Relaxed point defects in ZnIn2SeS3 (P1)

Each is one defect in a periodic cell, named by the atoms that it adds and removes. Nearby atoms may have rearranged, and its site needn't be the most stable one. Unless it was free, the lattice is the bulk crystal's, which may come from another functional.

In in place of one S atom (In15S20Se7Zn7, charge +4, atomic moments summing to 0.6 μB), loosely relaxed in r2SCAN+rVV10:
49
Lattice="2.7448 -8.2963 -5.6538 8.3105 2.7779 -5.6344 5.4736 0.0653 11.2007" pbc="T T T"
S 7.065 -6.779 -7.096
S 9.516 -4.134 -7.086
In 5.453 -5.478 -5.679
Zn 8.382 -2.675 -5.691
In 11.036 -5.445 -5.642
S 7.046 -4.079 -4.246
S 12.342 -3.913 -4.216
S 6.866 1.677 -4.162
Se 4.275 -7.137 -4.121
Se 9.846 -1.577 -4.069
In 8.638 0.434 -3.098
In 2.645 -5.556 -2.934
In 13.791 -5.407 -2.869
In 8.392 -5.624 -2.69
In 5.845 -2.568 -2.581
S 6.741 -6.969 -1.483
S 9.909 -4.056 -1.538
S 1.205 -1.38 -1.454
S 12.26 -1.357 -1.502
S 4.234 -4.19 -1.424
S 9.875 1.508 -1.348
Zn 11.104 -5.53 -0.078
In 2.737 -2.696 -0.058
In 13.788 -2.681 -0.087
Zn 5.514 -5.669 -0.025
Zn 11.086 -0.014 -0.024
In 8.658 -3.068 0.287
Zn 5.135 0.341 0.294
S 9.581 -6.634 1.32
S 4.027 -1.241 1.447
S 9.636 -1.171 1.423
Se 6.904 -4.368 1.508
Se 12.534 -4.295 1.484
Se 7.059 1.092 1.483
Se 12.537 1.194 1.535
In 11.12 -2.609 2.83
In 5.484 -2.665 2.873
S 7.018 -6.752 4.094
S 9.52 -4.052 4.089
S 7.064 -1.255 4.144
S 9.526 1.417 4.097
S 12.639 -1.198 4.166
Zn 8.187 -8.164 5.494
Zn 8.132 -2.827 5.46
In 11.139 0.221 5.492
In 5.531 0.009 5.646
S 6.792 -3.886 6.993
Se 9.626 -1.355 6.991
In 8.125 0.243 8.493

In in place of one Se atom (In15S21Se6Zn7, charge +1), relaxed in r2SCAN+rVV10:
49
Lattice="2.7448 -8.2963 -5.6538 8.3105 2.7779 -5.6344 5.4736 0.0653 11.2007" pbc="T T T"
S 7.197 -6.819 -7.297
S 9.349 -4.189 -7.001
In 10.968 -5.476 -5.677
Zn 8.224 -2.679 -5.664
In 5.747 -5.635 -5.613
S 12.352 -3.934 -4.312
S 6.857 -3.844 -4.196
S 6.858 1.568 -4.223
Se 9.794 -1.559 -4.133
In 5.049 -7.371 -3.482
In 13.716 -5.431 -2.915
In 8.327 -5.307 -2.906
In 2.763 -5.836 -2.761
In 8.233 0.022 -2.843
S 6.763 -6.776 -1.518
S 4.22 -4.091 -1.523
S 9.828 -3.989 -1.47
S 6.744 -1.38 -1.454
S 1.303 -1.322 -1.472
S 12.264 -1.348 -1.502
S 9.772 1.485 -1.501
Zn 10.98 -5.478 -0.101
Zn 5.406 -5.412 -0.064
In 2.744 -2.774 -0.088
In 13.788 -2.683 -0.054
Zn 11.021 0.011 -0.072
Zn 5.494 0.078 -0.124
In 8.296 -2.678 -0.023
S 9.531 -6.67 1.301
Se 12.481 -4.31 1.443
S 9.629 -1.159 1.399
S 4.03 -1.143 1.359
Se 6.942 -4.296 1.475
Se 6.964 1.174 1.525
Se 12.51 1.226 1.451
In 5.452 -2.671 2.816
In 10.995 -2.699 2.82
S 6.977 -6.809 4.072
S 12.524 -1.199 4.102
S 9.471 1.444 4.115
S 9.587 -4.203 4.196
S 7.047 -1.354 4.162
Zn 13.441 2.53 5.242
In 10.952 0.063 5.539
Zn 8.244 -2.86 5.565
In 5.541 0.017 5.558
S 6.937 -4.113 7.033
Se 9.688 -1.545 7.084
In 8.264 0.197 8.342

In in place of one Se atom (In15S21Se6Zn7, charge +3), loosely relaxed in r2SCAN+rVV10:
49
Lattice="2.7448 -8.2963 -5.6538 8.3105 2.7779 -5.6344 5.4736 0.0653 11.2007" pbc="T T T"
S 9.533 -4.161 -7.155
S 6.999 -6.889 -7.085
In 5.769 -5.184 -5.918
Zn 8.307 -2.703 -5.753
In 10.982 -5.453 -5.644
S 12.356 -3.931 -4.281
S 6.885 -3.881 -4.218
S 6.828 1.575 -4.215
Se 4.225 -1.601 -4.087
Se 9.795 -1.607 -4.128
In 5.037 -7.778 -3.136
In 13.712 -5.463 -2.907
In 8.344 -5.368 -2.862
In 8.181 -0.021 -2.901
In 2.88 -5.609 -2.818
S 6.778 -6.794 -1.451
S 4.33 -4.069 -1.499
S 9.813 -3.988 -1.474
S 1.256 -1.43 -1.498
S 6.699 -1.369 -1.461
S 12.276 -1.392 -1.505
S 9.734 1.432 -1.485
Zn 10.979 -5.481 -0.098
In 2.725 -2.807 -0.093
In 13.806 -2.753 -0.07
Zn 11.094 -0.034 -0.064
Zn 5.436 -5.432 0.01
In 8.273 -2.669 -0.046
Zn 5.534 0.06 -0.048
S 9.525 -6.639 1.341
S 9.574 -1.089 1.346
S 4.019 -1.158 1.371
Se 6.962 -4.268 1.503
Se 12.467 -4.318 1.47
Se 7.001 1.18 1.533
Se 12.523 1.194 1.471
In 10.979 -2.602 2.693
In 5.47 -2.683 2.874
S 6.999 -6.841 4.058
S 9.445 -4.084 4.058
S 7.039 -1.265 4.137
S 12.501 -1.236 4.109
S 9.45 1.431 4.115
Zn 13.419 2.474 5.221
Zn 8.226 -2.721 5.545
In 10.934 0.066 5.532
In 5.555 0.015 5.626
S 6.966 -4.093 6.96
In 8.171 0.141 8.337

In in place of one Se atom (In15S21Se6Zn7, charge +5), loosely relaxed in r2SCAN+rVV10:
49
Lattice="2.7448 -8.2963 -5.6538 8.3105 2.7779 -5.6344 5.4736 0.0653 11.2007" pbc="T T T"
S 7.097 -6.908 -7.133
S 9.359 -4.14 -7.145
In 5.907 -5.116 -6.087
In 10.915 -5.306 -5.63
Zn 8.168 -2.69 -5.632
S 12.297 -3.861 -4.252
S 6.795 1.629 -4.268
S 6.77 -3.935 -4.164
Se 4.3 -1.616 -4.116
Se 9.752 -1.613 -4.082
In 8.026 -0.06 -3.005
In 13.673 -5.444 -2.934
In 8.379 -5.343 -2.927
In 2.202 -5.044 -2.537
S 12.249 -1.385 -1.583
S 4.181 -4.037 -1.52
S 9.832 -4.004 -1.496
S 1.289 -1.426 -1.495
S 6.665 -1.42 -1.473
S 6.847 -6.737 -1.351
S 9.573 1.366 -1.427
In 13.747 -2.807 -0.153
Zn 10.984 -5.487 -0.098
In 8.302 -2.674 -0.088
Zn 11.088 -0.104 -0.062
Zn 5.655 0.123 -0.09
Zn 5.302 -5.376 0.006
In 2.67 -2.756 0.016
S 9.546 -1.077 1.334
S 9.592 -6.646 1.399
Se 7.033 -4.385 1.389
S 4.265 -1.303 1.353
Se 12.469 1.216 1.429
Se 12.47 -4.307 1.462
Se 7.063 1.207 1.523
In 10.982 -2.568 2.648
In 5.701 -2.869 2.939
In 3.045 -0.245 3.134
S 6.988 -6.826 3.991
S 9.48 -4.092 3.999
S 7.101 -1.223 4.092
S 12.509 -1.228 4.108
S 9.41 1.443 4.074
Zn 13.389 2.473 5.14
Zn 8.345 -2.684 5.483
In 10.906 0.109 5.48
In 5.695 -0.031 5.729
S 6.774 -3.897 6.748
In 8.258 0.103 8.339

In in place of one Se atom (In15S21Se6Zn7, charge -1), relaxed in r2SCAN+rVV10:
49
Lattice="2.7448 -8.2963 -5.6538 8.3105 2.7779 -5.6344 5.4736 0.0653 11.2007" pbc="T T T"
S 7.145 -6.823 -7.259
S 9.459 -4.052 -7.01
In 10.988 -5.403 -5.67
Zn 8.304 2.389 -5.726
Zn 8.271 -2.665 -5.626
In 5.647 -5.593 -5.509
S 6.74 1.462 -4.279
S 12.404 -3.933 -4.249
S 6.894 -3.799 -4.176
In 4.382 -7.617 -4.083
Se 9.81 -1.477 -4.098
In 13.777 -5.453 -2.858
In 8.232 -5.362 -2.866
In 8.184 0.081 -2.844
In 2.98 -5.641 -2.745
S 6.722 -6.822 -1.5
S 9.79 -4.029 -1.467
S 12.33 -1.356 -1.488
S 9.739 1.492 -1.475
S 4.329 -3.965 -1.372
S 6.752 -1.361 -1.424
Zn 10.987 -5.49 -0.098
In 2.739 -2.662 -0.057
In 13.894 -2.721 -0.063
Zn 11.013 0.013 -0.116
Zn 5.477 0.097 -0.108
Zn 5.474 -5.448 -0.034
In 8.296 -2.682 -0.02
S 9.584 -6.694 1.329
Se 12.503 -4.311 1.421
S 9.648 -1.161 1.378
S 4.044 -1.077 1.398
Se 12.506 1.223 1.412
Se 6.997 -4.301 1.524
Se 6.965 1.232 1.501
In 11.02 -2.704 2.791
In 5.456 -2.644 2.779
S 12.525 -1.226 4.101
S 9.455 1.431 4.096
S 7.057 -6.951 4.172
S 9.576 -4.136 4.161
S 7.02 -1.312 4.156
Zn 8.204 -2.835 5.528
In 10.905 -0.004 5.513
In 5.514 0.086 5.551
S 6.919 -4.055 7.018
Se 9.655 -1.588 7.073
In 8.246 0.12 8.414
S 6.708 -1.506 9.517

In in place of one Se atom (In15S21Se6Zn7, charge +2, atomic moments summing to 0.6 μB), relaxed in r2SCAN+rVV10:
49
Lattice="2.7448 -8.2963 -5.6538 8.3105 2.7779 -5.6344 5.4736 0.0653 11.2007" pbc="T T T"
S 7.094 -6.822 -7.18
S 9.423 -4.191 -7.084
In 10.984 -5.466 -5.677
Zn 8.221 -2.739 -5.694
In 5.636 -5.563 -5.61
S 12.354 -3.928 -4.311
S 6.85 -3.905 -4.195
S 6.846 1.58 -4.235
Se 4.239 -1.593 -4.095
Se 9.778 -1.595 -4.145
In 5.06 -7.545 -3.328
In 13.711 -5.437 -2.915
In 8.356 -5.342 -2.891
In 8.218 0.015 -2.889
In 2.781 -5.662 -2.745
S 6.782 -6.782 -1.489
S 4.277 -4.057 -1.502
S 9.833 -3.988 -1.478
S 1.284 -1.358 -1.488
S 6.743 -1.367 -1.473
S 12.266 -1.355 -1.513
S 9.778 1.507 -1.549
Zn 10.985 -5.478 -0.102
In 2.718 -2.778 -0.079
In 13.781 -2.711 -0.062
Zn 11.05 0.005 -0.079
Zn 5.515 0.068 -0.112
Zn 5.428 -5.418 -0.032
In 8.295 -2.673 -0.042
S 9.534 -6.656 1.316
S 4.036 -1.148 1.359
S 9.621 -1.144 1.375
Se 6.965 -4.286 1.482
Se 12.48 -4.32 1.458
Se 6.995 1.169 1.508
Se 12.508 1.217 1.454
In 5.475 -2.679 2.836
In 10.982 -2.692 2.79
S 6.979 -6.806 4.058
S 7.056 -1.315 4.148
S 12.517 -1.236 4.109
S 9.463 1.441 4.108
S 9.526 -4.178 4.179
Zn 13.427 2.522 5.215
In 10.949 0.065 5.521
Zn 8.257 -2.785 5.563
In 5.561 0.01 5.59
S 6.936 -4.081 6.993
In 8.238 0.184 8.342

In in place of one Se atom (In15S21Se6Zn7, charge +4, atomic moments summing to 0.6 μB), relaxed in r2SCAN+rVV10:
49
Lattice="2.7448 -8.2963 -5.6538 8.3105 2.7779 -5.6344 5.4736 0.0653 11.2007" pbc="T T T"
S 7.048 -6.918 -7.104
S 9.413 -4.176 -7.112
In 5.849 -5.159 -6.003
In 10.979 -5.411 -5.632
Zn 8.205 -2.696 -5.648
S 12.336 -3.91 -4.261
S 6.81 -3.925 -4.165
S 6.841 1.602 -4.232
Se 4.273 -1.604 -4.09
Se 9.783 -1.608 -4.111
In 13.712 -5.466 -2.918
In 8.361 -5.374 -2.876
In 8.139 -0.029 -2.92
In 2.371 -5.196 -2.564
S 4.252 -4.071 -1.505
S 9.832 -4.002 -1.489
S 1.289 -1.433 -1.491
S 6.701 -1.414 -1.482
S 12.253 -1.404 -1.545
S 9.698 1.412 -1.464
S 6.798 -6.784 -1.421
Zn 10.981 -5.489 -0.097
In 13.759 -2.804 -0.126
In 8.296 -2.683 -0.062
Zn 11.104 -0.054 -0.073
Zn 5.612 0.059 -0.078
Zn 5.388 -5.437 0.004
In 2.726 -2.757 -0.01
S 9.538 -6.655 1.345
S 9.568 -1.079 1.329
S 4.19 -1.245 1.368
Se 6.993 -4.328 1.452
Se 12.468 -4.322 1.476
Se 7.03 1.184 1.527
Se 12.514 1.188 1.46
In 2.548 0.276 2.604
In 10.98 -2.58 2.667
In 5.577 -2.777 2.922
S 7.006 -6.836 4.029
S 9.472 -4.089 4.032
S 7.083 -1.246 4.107
S 12.507 -1.24 4.117
S 9.447 1.435 4.105
Zn 13.432 2.482 5.193
Zn 8.314 -2.677 5.505
In 10.94 0.093 5.523
In 5.596 -0.02 5.64
S 6.832 -3.962 6.816
In 8.203 0.128 8.324

In in place of one Zn atom (In15S21Se7Zn6, charge +1), relaxed in r2SCAN+rVV10:
49
Lattice="2.7448 -8.2963 -5.6538 8.3105 2.7779 -5.6344 5.4736 0.0653 11.2007" pbc="T T T"
S 7.048 -6.877 -7.089
S 9.518 -4.16 -7.124
In 5.592 -5.452 -5.678
In 11.044 -5.49 -5.691
Zn 8.284 -2.775 -5.693
In 8.308 2.764 -5.639
S 12.365 -3.936 -4.28
S 6.896 -3.954 -4.224
Se 4.269 -1.655 -4.108
Se 9.785 -1.593 -4.148
S 6.81 1.476 -4.141
Se 4.334 -7.079 -4.045
In 13.708 -5.478 -2.914
In 2.711 -5.456 -2.773
In 8.27 -5.474 -2.827
In 8.291 -0.012 -2.763
S 6.738 -6.906 -1.493
S 4.31 -4.091 -1.475
S 9.8 -4.057 -1.486
S 1.301 -1.489 -1.514
S 6.743 -1.418 -1.454
S 12.244 -1.34 -1.516
S 9.811 1.456 -1.477
Zn 5.494 -5.537 -0.068
Zn 10.981 -5.495 -0.09
In 13.73 -2.652 -0.062
Zn 11.013 0.024 -0.069
In 2.844 -2.767 0.007
In 8.29 -2.73 -0.028
Zn 5.521 -0.009 -0.041
S 9.591 -6.705 1.358
S 4.109 -1.188 1.409
S 9.616 -1.174 1.377
Se 6.978 -4.351 1.49
Se 12.502 -4.327 1.455
Se 7.014 1.182 1.498
Se 12.525 1.206 1.479
In 5.493 -2.697 2.804
In 10.99 -2.685 2.761
S 6.928 -6.752 4.046
S 9.479 -4.122 4.12
S 7.033 -1.295 4.148
S 12.546 -1.284 4.106
S 9.493 1.412 4.15
Zn 8.22 -2.739 5.536
In 10.996 0.014 5.524
In 5.519 0.053 5.58
S 6.821 -3.943 6.972
In 8.278 0.107 8.357

In in place of one Zn atom (In15S21Se7Zn6, charge -1), relaxed in r2SCAN+rVV10:
49
Lattice="2.7448 -8.2963 -5.6538 8.3105 2.7779 -5.6344 5.4736 0.0653 11.2007" pbc="T T T"
S 9.495 -4.13 -7.068
S 7.048 -6.825 -7.009
In 11.032 -5.498 -5.715
In 5.439 -5.606 -5.605
Zn 8.227 -2.797 -5.635
Se 4.009 -7.273 -4.256
S 12.328 -3.915 -4.325
S 6.825 -4.044 -4.219
Se 9.755 -1.545 -4.155
S 6.634 1.518 -3.545
In 2.689 -5.546 -2.848
In 8.264 -5.49 -2.837
In 13.679 -5.354 -2.839
In 8.281 0.01 -2.708
S 1.554 -1.509 -1.679
S 6.782 -6.95 -1.481
S 4.313 -4.183 -1.538
S 9.784 -4.057 -1.493
S 12.215 -1.278 -1.457
S 6.769 -1.476 -1.401
S 9.853 1.45 -1.413
Zn 5.494 -5.575 -0.099
Zn 10.985 -5.492 -0.104
In 2.864 -2.794 -0.072
In 13.772 -2.593 -0.064
In 8.314 -2.739 0.012
Zn 5.528 -0.029 -0.048
Zn 11.026 0.073 0.03
S 9.665 -6.721 1.384
Se 12.513 -4.291 1.414
S 4.102 -1.222 1.387
S 9.647 -1.204 1.429
Se 6.961 -4.356 1.474
Se 7.025 1.17 1.497
Se 12.511 1.283 1.562
In 5.472 -2.705 2.809
In 11.035 -2.704 2.839
S 6.89 -6.52 3.93
S 9.478 -4.145 4.115
S 12.608 -1.322 4.103
S 9.453 1.449 4.112
S 7.019 -1.318 4.161
In 13.324 2.421 5.234
Zn 8.304 -2.71 5.547
In 11.323 0.403 5.485
In 5.563 0.047 5.638
Se 9.927 -1.433 6.848
S 6.859 -3.888 6.973
In 8.494 0.095 8.3
